Relaxed structures from a DFT study of an O vacancy near the interface of amorphous SiO2 on monolayer MoS2

They can include metastable forms and reference structures, such as a clean host or a free molecule. Learned potentials proposed many of the starting structures, and made any amorphous part.

A reaction's end (H10Mo16O85S32Si41), relaxed in r2SCAN+rVV10:
184
Lattice="12.6898 0 0 0 10.9897 0 0 0 22.2049" pbc="T T T"
S 0.86 0.139 1.53
S 4.031 0.146 1.532
S 7.202 0.143 1.528
S 10.379 0.137 1.528
S 2.448 2.896 1.528
S 5.618 2.889 1.53
S 8.791 2.886 1.522
S 11.966 2.891 1.512
S 0.867 5.649 1.523
S 4.032 5.636 1.532
S 7.199 5.627 1.53
S 10.38 5.641 1.522
S 5.618 8.387 1.528
S 8.796 8.393 1.524
S 11.955 8.385 1.54
S 2.458 8.387 1.562
Mo 0.861 1.976 3.078
Mo 4.034 1.977 3.086
Mo 7.207 1.974 3.085
Mo 10.38 1.976 3.076
Mo 2.446 4.725 3.089
Mo 5.616 4.717 3.088
Mo 8.796 4.717 3.078
Mo 11.965 4.728 3.068
Mo 0.855 7.471 3.093
Mo 4.041 7.462 3.092
Mo 7.213 7.467 3.072
Mo 10.373 7.468 3.086
Mo 2.449 10.227 3.095
Mo 5.618 10.221 3.088
Mo 8.786 10.214 3.085
Mo 11.965 10.217 3.092
S 7.204 0.145 4.646
S 10.367 0.143 4.632
S 0.862 0.15 4.646
S 4.034 0.153 4.648
S 2.442 2.89 4.643
S 5.621 2.888 4.646
S 8.797 2.889 4.639
S 11.967 2.909 4.61
S 0.85 5.637 4.641
S 4.035 5.633 4.649
S 7.211 5.636 4.635
S 10.377 5.631 4.634
S 2.448 8.387 4.649
S 5.636 8.376 4.628
S 8.783 8.38 4.637
S 11.956 8.384 4.652
H 4.799 8.605 6.965
H 10.974 0.855 7.123
O 11.808 1.339 7.134
H 2.064 4.924 7.342
H 12.012 6.764 7.426
O 4.553 9.415 7.422
O 11.295 3.944 7.705
H 10.218 8.286 7.686
O 9.64 9.066 7.691
O 11.154 6.625 7.839
H 2.325 5.185 7.991
O 7.149 9.787 8.003
Si 12.046 2.566 8.168
Si 5.613 10.04 8.471
O 5.189 0.603 8.631
Si 10.954 5.223 8.661
Si 8.387 8.999 8.708
O 3.003 2.119 8.81
O 9.409 5.228 9.144
O 8.01 7.464 9.069
Si 1.45 2.322 9.227
Si 4.471 1.789 9.449
O 5.439 3.072 9.375
O 6.688 5.266 9.425
O 11.37 2.18 9.635
Si 8.094 6.004 9.729
O 0.91 0.868 9.832
O 12.028 5.124 9.863
O 5.543 9.332 9.922
O 8.721 9.727 10.111
Si 5.556 4.434 10.226
O 4.098 5.124 10.226
O 1.336 3.435 10.441
O 11.171 10.67 10.439
Si 12.103 0.999 10.486
O 1.684 6.028 10.497
O 3.723 7.618 10.679
Si 0.62 4.846 10.795
O 4.34 1.504 11.041
Si 9.662 10.612 11.044
O 9.08 1.147 11.125
Si 3.19 6.163 11.053
Si 4.521 8.929 11.088
O 8.175 5.974 11.348
O 3.422 10.093 11.316
O 5.888 4.284 11.814
O 12.378 1.419 12.033
O 10.592 5.898 12.025
Si 3.707 0.484 12.117
O 9.156 3.585 12.188
O 6.975 2.07 12.415
Si 8.599 2.071 12.368
O 0.228 4.966 12.379
Si 9.169 5.209 12.357
O 5.412 8.712 12.43
O 0.727 10.044 12.523
O 9.677 10.004 12.554
O 2.333 1.126 12.666
O 3.2 5.932 12.668
O 12.518 7.578 12.773
Si 0.811 0.637 12.898
Si 6.054 3.246 13.035
Si 11.895 6.099 12.957
O 4.755 0.089 13.299
Si 0.697 8.738 13.47
Si 5.741 9.817 13.576
O 7.271 10.3 13.559
O 9.069 1.273 13.719
O 4.639 2.751 13.664
O 2.222 8.192 13.671
Si 8.832 10.645 13.795
O 8.862 5.549 13.899
Si 2.797 6.714 14.03
O 6.856 3.873 14.307
O 0.444 0.843 14.449
O 11.388 5.988 14.496
O 1.601 5.989 14.882
O 4.136 6.824 14.945
O 0.076 9.236 14.899
O 5.468 9.138 15.008
Si 9.867 6.008 15.077
Si 4.035 2.81 15.174
O 2.784 3.798 15.169
O 9.345 10.041 15.184
O 9.26 7.432 15.546
Si 0.268 10.695 15.588
O 3.542 1.363 15.696
Si 6.735 3.645 15.909
Si 4.789 7.964 15.884
Si 1.79 4.784 15.958
O 5.159 3.391 16.198
O 9.876 4.961 16.309
Si 9.223 8.867 16.281
O 7.572 2.327 16.38
O 0.485 3.923 16.437
O 11.731 0.173 16.484
O 1.615 10.683 16.476
O 7.32 4.888 16.779
O 3.628 8.653 16.778
Si 2.664 0.827 16.944
O 5.917 7.399 16.923
O 7.85 9.133 17.128
O 10.514 8.87 17.235
O 2.452 5.385 17.317
Si 8.791 4.886 17.509
O 9.585 1.107 17.564
O 1.883 2.048 17.657
Si 11.138 0.809 17.836
Si 8.325 2.07 17.807
Si 0.592 3.031 17.817
O 3.642 0.089 17.994
Si 6.657 8.408 17.98
O 11.963 2.17 18.168
Si 3.838 9.477 18.161
O 8.89 3.503 18.34
O 9.099 6.13 18.466
O 5.431 9.336 18.558
H 6.736 0.751 18.721
O 12.661 8.505 18.711
Si 11.138 9.063 18.713
O 7.308 1.497 18.923
Si 2.102 5.223 18.909
O 0.946 4.068 19.012
O 11.223 10.67 19.01
O 2.704 8.926 19.171
O 7.386 7.816 19.296
H 3.915 4.056 19.506
O 1.555 6.597 19.521
Si 8.863 7.21 19.65
Si 1.305 8.188 19.593
O 10.096 8.277 19.692
O 3.428 4.845 19.754
O 8.838 6.541 21.113
O 0.904 8.686 21.073
H 8.053 6.064 21.398
H 1.589 8.67 21.754

A reaction's end (H10Mo16O85S32Si41), relaxed in r2SCAN+rVV10:
184
Lattice="12.6898 0 0 0 10.9897 0 0 0 22.2049" pbc="T T T"
S 0.94 0.058 1.6
S 4.114 0.061 1.592
S 7.29 0.058 1.596
S 10.463 0.054 1.6
S 2.527 2.813 1.59
S 5.705 2.808 1.589
S 8.88 2.8 1.593
S 12.048 2.805 1.59
S 7.287 5.548 1.592
S 0.944 5.561 1.593
S 4.114 5.554 1.593
S 10.465 5.555 1.588
S 2.534 8.305 1.619
S 5.702 8.306 1.591
S 8.88 8.315 1.594
S 12.039 8.302 1.605
Mo 0.946 1.893 3.149
Mo 4.117 1.896 3.142
Mo 7.289 1.89 3.148
Mo 5.701 4.636 3.149
Mo 8.88 4.636 3.144
Mo 12.047 4.64 3.145
Mo 7.295 7.387 3.139
Mo 10.466 1.887 3.153
Mo 2.53 4.641 3.151
Mo 0.938 7.386 3.158
Mo 4.123 7.382 3.153
Mo 10.456 7.385 3.151
Mo 2.531 10.144 3.16
Mo 5.701 10.138 3.153
Mo 8.874 10.133 3.159
Mo 12.047 10.133 3.162
S 0.944 0.067 4.717
S 4.117 0.078 4.703
S 7.286 0.064 4.712
S 10.458 0.057 4.714
S 2.533 2.808 4.704
S 5.702 2.807 4.705
S 8.877 2.806 4.705
S 12.055 2.813 4.698
S 0.938 5.553 4.712
S 4.119 5.552 4.709
S 7.292 5.555 4.7
S 10.457 5.55 4.697
S 2.533 8.304 4.711
S 5.715 8.296 4.696
S 8.867 8.294 4.705
S 12.04 8.297 4.718
H 4.598 8.638 7.07
H 11.21 1.545 7.165
H 11.837 6.79 7.394
O 4.508 9.54 7.389
H 8.392 1.956 7.482
O 10.747 3.972 7.673
O 10.955 6.644 7.75
H 10.141 8.245 7.696
O 9.622 9.067 7.723
H 1.08 2.926 7.774
O 7.135 9.82 7.945
Si 10.508 2.419 8.116
O 8.943 2.022 8.267
Si 5.615 10.07 8.445
Si 10.735 5.281 8.629
O 5.304 0.645 8.669
Si 8.357 9.071 8.715
O 3.114 2.072 8.951
Si 1.543 2.393 9.064
O 7.91 7.578 9.151
O 9.265 5.361 9.284
O 0.74 1.008 9.433
Si 4.591 1.792 9.54
O 5.514 3.106 9.457
O 6.542 5.425 9.51
O 11.176 2.298 9.603
O 11.94 5.176 9.693
Si 7.953 6.138 9.839
O 5.517 9.28 9.85
O 8.661 9.842 10.099
O 3.982 5.058 10.249
Si 12.045 1.113 10.284
O 1.214 3.467 10.255
Si 5.489 4.484 10.29
O 11.126 10.767 10.314
O 1.604 6.057 10.4
Si 0.517 4.877 10.638
O 3.698 7.594 10.657
Si 3.091 6.16 11.015
Si 4.518 8.902 11.042
Si 9.65 10.707 10.999
O 9.058 1.226 11.136
O 4.489 1.469 11.122
O 3.446 10.092 11.28
O 8.039 6.074 11.459
O 12.464 1.464 11.815
O 5.814 4.354 11.878
O 10.504 5.974 11.984
Si 3.741 0.456 12.126
O 9.103 3.654 12.179
O 0.125 4.967 12.227
O 6.947 2.132 12.439
Si 8.569 2.134 12.377
Si 9.098 5.274 12.375
O 5.43 8.704 12.371
O 0.705 10.048 12.415
O 9.722 10.087 12.508
O 2.342 1.112 12.587
O 3.067 5.946 12.631
O 12.499 7.582 12.706
Si 0.8 0.648 12.758
Si 11.847 6.112 12.87
Si 6.024 3.294 13.071
O 4.727 0.032 13.345
Si 0.653 8.765 13.396
Si 5.77 9.788 13.536
O 7.287 10.312 13.477
O 9.045 1.319 13.719
O 4.628 2.771 13.714
O 2.173 8.225 13.653
Si 8.841 10.683 13.749
O 8.856 5.556 13.938
Si 2.735 6.74 14.002
O 0.363 0.879 14.292
O 6.834 3.928 14.334
O 11.399 5.966 14.426
O 0.002 9.294 14.8
O 1.558 6.017 14.879
O 4.103 6.829 14.882
O 5.556 9.067 14.955
Si 9.904 6.014 15.071
O 9.332 10.057 15.139
Si 4.036 2.865 15.224
O 2.781 3.847 15.213
O 9.326 7.451 15.527
Si 0.223 10.761 15.468
O 3.563 1.413 15.736
Si 4.792 7.945 15.827
Si 6.736 3.697 15.934
Si 1.761 4.831 15.969
O 5.158 3.467 16.241
Si 9.234 8.889 16.244
O 9.93 4.99 16.322
O 1.594 10.73 16.321
O 11.726 0.258 16.411
O 7.554 2.363 16.391
O 0.464 3.954 16.437
O 3.633 8.683 16.685
O 7.363 4.927 16.794
Si 2.622 0.832 16.912
O 5.888 7.371 16.896
O 7.845 9.11 17.079
O 10.523 8.932 17.205
O 2.395 5.455 17.332
O 9.56 1.099 17.535
Si 8.837 4.905 17.516
O 1.82 2.029 17.64
Si 11.126 0.841 17.786
Si 8.326 2.091 17.802
Si 0.56 3.048 17.806
Si 6.644 8.395 17.929
O 3.553 0.059 17.979
O 11.91 2.218 18.143
Si 3.82 9.456 18.1
O 8.926 3.512 18.331
O 9.143 6.138 18.489
O 5.418 9.338 18.492
H 6.755 0.777 18.748
O 12.648 8.514 18.727
Si 11.136 9.101 18.689
O 7.318 1.533 18.936
Si 2.066 5.242 18.924
O 0.934 4.063 19.012
O 11.253 10.709 18.961
O 2.711 8.84 19.1
O 7.373 7.81 19.25
H 3.937 4.128 19.439
O 1.488 6.581 19.585
Si 8.859 7.246 19.635
Si 1.298 8.183 19.596
O 3.412 4.871 19.741
O 10.069 8.34 19.661
O 8.834 6.619 21.118
O 0.961 8.749 21.07
H 8.074 6.101 21.398
H 1.652 8.698 21.741

A reaction's end (H10Mo16O85S32Si41), relaxed in r2SCAN+rVV10:
184
Lattice="12.6898 0 0 0 10.9897 0 0 0 22.2049" pbc="T T T"
S 0.897 0.117 1.534
S 4.07 0.123 1.535
S 7.241 0.12 1.533
S 10.418 0.115 1.533
S 2.487 2.873 1.53
S 5.658 2.867 1.534
S 8.83 2.864 1.527
S 12.004 2.87 1.517
S 0.905 5.627 1.528
S 4.071 5.614 1.536
S 7.237 5.605 1.537
S 10.418 5.62 1.527
S 5.657 8.364 1.532
S 8.835 8.371 1.53
S 11.992 8.362 1.547
S 2.494 8.364 1.564
Mo 0.9 1.954 3.081
Mo 4.072 1.955 3.089
Mo 7.245 1.952 3.09
Mo 10.419 1.954 3.081
Mo 2.485 4.703 3.091
Mo 5.655 4.695 3.094
Mo 8.835 4.695 3.084
Mo 12.004 4.707 3.073
Mo 0.893 7.448 3.099
Mo 4.079 7.44 3.096
Mo 7.251 7.445 3.078
Mo 10.411 7.446 3.093
Mo 2.487 10.205 3.099
Mo 5.656 10.198 3.093
Mo 8.825 10.192 3.09
Mo 12.004 10.194 3.098
S 7.242 0.123 4.65
S 10.406 0.12 4.637
S 2.481 2.868 4.646
S 5.659 2.865 4.65
S 8.836 2.867 4.644
S 12.007 2.888 4.614
S 0.892 5.613 4.648
S 7.25 5.614 4.641
S 10.416 5.609 4.641
S 5.673 8.355 4.634
S 8.821 8.357 4.643
S 0.9 0.129 4.65
S 4.072 0.132 4.65
S 4.071 5.611 4.653
S 2.488 8.366 4.651
S 11.995 8.362 4.658
H 4.793 8.605 6.959
H 10.958 0.888 7.099
O 11.802 1.353 7.141
O 4.535 9.407 7.423
H 1.317 7.705 7.514
H 12.051 6.885 7.641
O 11.274 3.961 7.707
H 10.188 8.28 7.677
O 9.619 9.067 7.688
O 11.143 6.652 7.868
O 7.129 9.793 8
Si 12.03 2.586 8.169
H 1.304 7.464 8.221
Si 5.593 10.044 8.468
O 5.164 0.606 8.622
Si 10.936 5.239 8.666
Si 8.368 9.006 8.706
O 2.988 2.135 8.808
O 9.387 5.232 9.139
O 7.989 7.472 9.073
Si 1.435 2.335 9.228
Si 4.455 1.794 9.445
O 5.428 3.073 9.375
O 6.67 5.273 9.424
O 11.357 2.198 9.638
Si 8.075 6.01 9.728
O 0.894 0.879 9.826
O 12.014 5.131 9.865
O 5.525 9.343 9.922
O 8.705 9.738 10.106
Si 5.54 4.438 10.225
O 4.082 5.124 10.224
O 1.323 3.442 10.448
O 11.156 10.681 10.432
Si 12.088 1.01 10.482
O 1.668 6.034 10.49
O 3.705 7.624 10.668
Si 0.606 4.852 10.799
O 4.323 1.505 11.035
Si 3.175 6.168 11.046
Si 9.648 10.621 11.039
O 9.065 1.155 11.123
Si 4.502 8.933 11.085
O 8.159 5.979 11.347
O 3.401 10.095 11.315
O 5.873 4.289 11.813
O 12.363 1.427 12.03
O 10.577 5.902 12.025
Si 3.69 0.487 12.114
O 9.141 3.59 12.19
O 6.959 2.075 12.415
Si 8.584 2.076 12.368
O 0.215 4.975 12.382
Si 9.153 5.215 12.357
O 5.392 8.713 12.427
O 9.665 10.011 12.548
O 0.709 10.05 12.52
O 2.318 1.131 12.663
O 3.184 5.942 12.661
O 12.5 7.586 12.772
Si 0.795 0.644 12.896
Si 6.038 3.251 13.034
Si 11.878 6.106 12.958
O 4.741 0.093 13.293
Si 0.68 8.746 13.469
O 7.257 10.301 13.549
Si 5.726 9.82 13.57
O 9.053 1.276 13.717
O 4.624 2.756 13.662
O 2.205 8.2 13.667
Si 8.818 10.647 13.789
O 8.846 5.556 13.899
Si 2.781 6.722 14.025
O 6.84 3.879 14.306
O 0.43 0.85 14.447
O 11.372 5.994 14.497
O 1.585 5.997 14.876
O 4.121 6.833 14.94
O 0.061 9.244 14.897
O 5.456 9.144 15.004
Si 9.85 6.012 15.078
Si 4.018 2.816 15.172
O 2.77 3.807 15.166
O 9.33 10.042 15.179
O 9.245 7.435 15.55
Si 0.251 10.703 15.586
O 3.522 1.369 15.691
Si 6.718 3.65 15.909
Si 4.775 7.971 15.88
Si 1.775 4.792 15.953
O 5.143 3.395 16.197
O 9.858 4.963 16.307
Si 9.21 8.872 16.28
O 7.556 2.333 16.379
O 0.47 3.93 16.432
O 11.711 0.183 16.478
O 1.595 10.692 16.478
O 7.302 4.894 16.779
O 3.614 8.662 16.774
Si 2.647 0.835 16.943
O 5.903 7.407 16.919
O 7.838 9.14 17.129
O 10.504 8.878 17.233
O 2.435 5.395 17.313
Si 8.774 4.891 17.509
O 9.568 1.113 17.565
O 1.869 2.058 17.656
Si 11.122 0.817 17.833
Si 8.307 2.076 17.806
Si 0.576 3.04 17.813
O 3.628 0.097 17.991
Si 6.643 8.415 17.978
O 11.947 2.179 18.163
Si 3.824 9.485 18.157
O 8.872 3.509 18.341
O 9.085 6.136 18.464
O 5.418 9.344 18.554
H 6.717 0.757 18.719
O 12.647 8.513 18.719
Si 11.123 9.071 18.712
O 7.29 1.502 18.922
Si 2.087 5.231 18.905
O 0.928 4.078 19.007
O 11.209 10.678 19.007
O 2.691 8.933 19.167
O 7.37 7.82 19.294
H 3.896 4.056 19.5
O 1.544 6.604 19.521
Si 8.848 7.216 19.648
Si 1.294 8.196 19.596
O 3.413 4.848 19.747
O 10.078 8.286 19.688
O 8.829 6.547 21.111
O 0.905 8.692 21.079
H 8.051 6.061 21.398
H 1.594 8.671 21.755

A reaction's end (H10Mo16O85S32Si41), relaxed in r2SCAN+rVV10:
184
Lattice="12.6898 0 0 0 10.9897 0 0 0 22.2049" pbc="T T T"
S 0.992 0.055 1.6
S 4.166 0.057 1.592
S 7.342 0.054 1.596
S 10.515 0.05 1.6
S 2.579 2.809 1.589
S 5.758 2.804 1.589
S 8.932 2.796 1.593
S 12.099 2.801 1.59
S 7.337 5.544 1.595
S 0.995 5.557 1.592
S 4.167 5.55 1.593
S 10.516 5.552 1.587
S 2.585 8.301 1.616
S 5.755 8.302 1.591
S 8.932 8.311 1.595
S 12.09 8.299 1.606
Mo 0.998 1.889 3.149
Mo 4.169 1.893 3.142
Mo 7.341 1.886 3.148
Mo 5.752 4.633 3.15
Mo 8.932 4.632 3.144
Mo 12.099 4.636 3.144
Mo 7.347 7.383 3.14
Mo 10.518 1.883 3.153
Mo 2.582 4.638 3.151
Mo 0.99 7.382 3.157
Mo 4.175 7.378 3.152
Mo 10.508 7.38 3.151
Mo 2.584 10.14 3.159
Mo 5.753 10.135 3.153
Mo 8.926 10.129 3.159
Mo 12.099 10.129 3.162
S 0.996 0.063 4.717
S 4.169 0.075 4.702
S 7.338 0.06 4.712
S 10.51 0.053 4.714
S 2.585 2.805 4.704
S 5.754 2.803 4.706
S 8.929 2.802 4.705
S 12.107 2.81 4.699
S 0.99 5.549 4.711
S 4.17 5.549 4.709
S 10.51 5.546 4.696
S 7.345 5.551 4.701
S 2.584 8.3 4.709
S 5.766 8.294 4.697
S 8.92 8.29 4.705
S 12.093 8.293 4.717
H 4.587 8.63 7.063
H 11.206 1.554 7.157
H 11.812 6.782 7.379
O 4.494 9.533 7.378
H 8.388 1.929 7.469
O 10.724 3.973 7.673
H 10.126 8.249 7.703
O 9.604 9.069 7.729
H 1.058 2.925 7.772
O 10.935 6.645 7.751
O 7.116 9.821 7.945
Si 10.495 2.417 8.111
O 8.933 2.005 8.256
Si 5.594 10.068 8.439
Si 10.713 5.281 8.629
O 5.278 0.643 8.661
Si 8.336 9.072 8.719
O 3.094 2.076 8.949
Si 1.522 2.393 9.063
O 7.886 7.579 9.154
O 9.243 5.364 9.284
O 0.723 1.006 9.432
Si 4.571 1.79 9.536
O 5.496 3.103 9.457
O 6.521 5.424 9.51
O 11.16 2.296 9.599
O 11.918 5.175 9.695
Si 7.931 6.139 9.841
O 5.493 9.281 9.844
O 8.639 9.844 10.102
Si 12.027 1.111 10.282
O 1.192 3.467 10.254
Si 5.468 4.481 10.29
O 3.961 5.053 10.25
O 11.107 10.766 10.312
O 1.584 6.056 10.402
Si 0.495 4.876 10.639
O 3.682 7.589 10.657
Si 3.071 6.157 11.016
Si 4.498 8.9 11.039
Si 9.632 10.708 10.999
O 9.042 1.228 11.137
O 4.47 1.464 11.118
O 3.425 10.087 11.281
O 8.017 6.073 11.46
O 12.446 1.461 11.814
O 5.794 4.351 11.877
O 10.483 5.976 11.985
Si 3.722 0.452 12.124
O 9.084 3.655 12.181
O 0.104 4.965 12.227
O 6.929 2.13 12.44
Si 8.551 2.134 12.379
Si 9.077 5.275 12.376
O 5.416 8.704 12.365
O 0.686 10.046 12.414
O 9.706 10.088 12.508
O 2.324 1.11 12.586
O 3.046 5.944 12.632
O 12.48 7.58 12.708
Si 0.782 0.646 12.756
Si 11.827 6.111 12.871
Si 6.004 3.292 13.071
O 4.71 0.03 13.343
Si 0.635 8.764 13.397
Si 5.754 9.787 13.531
O 7.27 10.312 13.473
O 9.028 1.319 13.72
O 4.608 2.769 13.712
O 2.155 8.225 13.653
Si 8.824 10.683 13.749
O 8.835 5.556 13.939
Si 2.717 6.739 14.003
O 0.345 0.878 14.291
O 6.814 3.928 14.333
O 11.379 5.963 14.428
O 12.673 9.293 14.8
O 1.54 6.019 14.882
O 4.086 6.829 14.882
O 5.542 9.065 14.95
Si 9.884 6.013 15.072
O 9.314 10.056 15.138
Si 4.016 2.864 15.222
O 2.762 3.848 15.211
O 9.307 7.449 15.529
Si 0.202 10.761 15.467
O 3.538 1.413 15.733
Si 4.777 7.946 15.824
Si 6.715 3.696 15.934
Si 1.743 4.831 15.97
O 5.138 3.464 16.24
Si 9.218 8.888 16.244
O 9.908 4.988 16.323
O 1.571 10.731 16.325
O 11.703 0.259 16.407
O 7.534 2.362 16.389
O 0.445 3.954 16.435
O 3.618 8.688 16.68
O 7.341 4.925 16.793
Si 2.601 0.834 16.912
O 5.871 7.373 16.895
O 7.83 9.11 17.08
O 10.508 8.93 17.203
O 2.376 5.451 17.335
O 9.539 1.098 17.536
Si 8.815 4.903 17.516
O 1.801 2.031 17.642
Si 11.104 0.84 17.783
Si 8.304 2.089 17.802
Si 0.539 3.048 17.804
Si 6.627 8.396 17.929
O 3.535 0.061 17.977
O 11.889 2.218 18.14
Si 3.804 9.458 18.096
O 8.903 3.51 18.332
O 9.121 6.136 18.49
O 5.402 9.341 18.489
H 6.732 0.775 18.745
O 12.632 8.514 18.732
Si 11.12 9.101 18.688
O 7.294 1.531 18.934
Si 2.045 5.238 18.925
O 0.909 4.063 19.011
O 11.236 10.709 18.958
O 2.696 8.839 19.094
O 7.355 7.811 19.25
H 3.889 4.091 19.469
O 1.475 6.582 19.585
Si 8.842 7.247 19.635
Si 1.285 8.184 19.596
O 3.387 4.86 19.747
O 10.052 8.34 19.658
O 8.82 6.622 21.119
O 0.958 8.752 21.071
H 8.064 6.099 21.399
H 1.654 8.702 21.737

A reaction's end (H10Mo16O85S32Si41), relaxed in r2SCAN+rVV10:
184
Lattice="12.6898 0 0 0 10.9897 0 0 0 22.2049" pbc="T T T"
S 0.872 0.169 1.533
S 4.045 0.176 1.534
S 7.215 0.173 1.531
S 10.393 0.167 1.532
S 2.461 2.925 1.53
S 5.632 2.919 1.533
S 8.805 2.917 1.526
S 11.979 2.922 1.517
S 0.879 5.679 1.528
S 4.046 5.665 1.535
S 7.212 5.656 1.535
S 10.394 5.671 1.528
S 5.631 8.416 1.53
S 8.81 8.422 1.527
S 11.968 8.414 1.545
S 2.469 8.416 1.564
Mo 0.874 2.006 3.081
Mo 4.047 2.006 3.089
Mo 7.22 2.004 3.088
Mo 10.393 2.006 3.08
Mo 5.629 4.747 3.092
Mo 8.81 4.747 3.083
Mo 2.46 4.754 3.091
Mo 11.979 4.759 3.074
Mo 0.868 7.5 3.099
Mo 4.054 7.491 3.095
Mo 7.226 7.497 3.075
Mo 10.386 7.498 3.092
Mo 8.799 10.243 3.088
Mo 11.979 10.246 3.096
Mo 2.462 10.257 3.097
Mo 5.631 10.25 3.091
S 0.875 0.18 4.649
S 4.048 0.183 4.65
S 7.217 0.174 4.648
S 10.38 0.172 4.635
S 2.456 2.92 4.645
S 5.634 2.917 4.649
S 8.81 2.919 4.643
S 11.981 2.938 4.614
S 0.867 5.665 4.648
S 7.224 5.666 4.639
S 10.39 5.661 4.641
S 5.649 8.407 4.631
S 8.795 8.409 4.64
S 4.046 5.663 4.653
S 2.463 8.418 4.651
S 11.97 8.414 4.657
H 4.777 8.611 6.963
H 10.963 0.926 7.056
O 11.817 1.366 7.137
O 4.525 9.414 7.428
H 1.33 7.68 7.503
O 11.276 3.969 7.711
H 12.058 6.891 7.656
H 10.186 8.277 7.678
O 9.613 9.062 7.682
O 11.149 6.659 7.881
O 7.124 9.79 7.995
Si 12.036 2.595 8.171
H 1.32 7.444 8.212
Si 5.59 10.045 8.468
O 5.167 0.609 8.624
Si 10.939 5.244 8.674
Si 8.365 9.006 8.703
O 2.991 2.139 8.812
O 9.39 5.237 9.144
O 7.987 7.474 9.078
Si 1.439 2.339 9.233
Si 4.458 1.796 9.449
O 5.432 3.074 9.381
O 6.672 5.273 9.431
O 11.359 2.2 9.636
Si 8.076 6.013 9.734
O 0.896 0.881 9.826
O 12.016 5.129 9.873
O 5.525 9.344 9.923
O 8.704 9.744 10.099
Si 5.543 4.438 10.231
O 4.084 5.123 10.229
O 11.156 10.683 10.429
Si 12.089 1.012 10.48
O 1.327 3.441 10.457
O 1.669 6.034 10.496
O 3.707 7.622 10.67
Si 0.608 4.851 10.806
O 4.325 1.504 11.039
Si 3.177 6.167 11.05
Si 9.647 10.623 11.034
O 9.066 1.158 11.122
Si 4.503 8.933 11.086
O 3.402 10.094 11.317
O 8.162 5.982 11.353
O 5.875 4.29 11.819
O 12.363 1.425 12.029
O 10.579 5.901 12.031
Si 3.691 0.486 12.116
O 9.141 3.591 12.192
O 6.96 2.075 12.417
Si 8.585 2.077 12.369
O 0.217 4.974 12.389
Si 9.155 5.215 12.362
O 5.394 8.713 12.427
O 0.71 10.049 12.522
O 9.664 10.01 12.543
O 2.318 1.13 12.664
O 3.185 5.942 12.665
O 12.502 7.585 12.777
Si 0.795 0.643 12.896
Si 6.04 3.25 13.039
Si 11.88 6.105 12.965
O 4.741 0.092 13.296
Si 0.682 8.746 13.472
O 7.258 10.301 13.549
Si 5.728 9.82 13.571
O 9.056 1.275 13.716
O 4.625 2.755 13.667
O 2.207 8.2 13.671
Si 8.819 10.646 13.786
O 8.848 5.553 13.904
Si 2.783 6.722 14.029
O 6.842 3.876 14.312
O 0.43 0.85 14.447
O 11.373 5.994 14.503
O 1.587 5.997 14.881
O 4.123 6.832 14.944
O 0.062 9.244 14.9
O 5.459 9.142 15.004
Si 9.851 6.011 15.084
Si 4.02 2.815 15.177
O 2.773 3.808 15.172
O 9.333 10.039 15.175
O 9.244 7.433 15.554
Si 0.251 10.705 15.587
O 3.523 1.369 15.695
Si 6.721 3.647 15.914
Si 4.778 7.971 15.882
Si 1.777 4.793 15.958
O 5.145 3.392 16.202
O 9.86 4.962 16.314
Si 9.211 8.873 16.28
O 7.559 2.33 16.384
O 0.472 3.93 16.436
O 11.711 0.185 16.478
O 1.595 10.693 16.48
O 7.304 4.891 16.785
O 3.617 8.663 16.774
Si 2.647 0.835 16.946
O 5.905 7.408 16.922
O 7.838 9.143 17.127
O 10.504 8.88 17.232
O 2.435 5.396 17.318
Si 8.775 4.888 17.515
O 9.569 1.109 17.572
O 1.87 2.058 17.66
Si 11.124 0.816 17.836
Si 8.309 2.073 17.812
Si 0.577 3.04 17.817
O 3.627 0.097 17.995
Si 6.646 8.417 17.978
O 11.948 2.178 18.166
Si 3.826 9.485 18.159
O 8.874 3.506 18.346
O 9.086 6.131 18.472
O 5.42 9.346 18.555
H 6.717 0.755 18.722
O 12.65 8.508 18.71
Si 11.128 9.069 18.71
O 7.29 1.5 18.926
Si 2.087 5.23 18.911
O 0.928 4.077 19.012
O 11.217 10.676 19.008
O 2.693 8.929 19.168
O 7.375 7.824 19.293
H 3.896 4.054 19.505
O 1.545 6.603 19.528
Si 1.295 8.194 19.594
Si 8.851 7.218 19.65
O 10.085 8.284 19.687
O 3.413 4.846 19.753
O 8.827 6.557 21.116
O 0.896 8.698 21.073
H 8.044 6.079 21.405
H 1.582 8.686 21.753
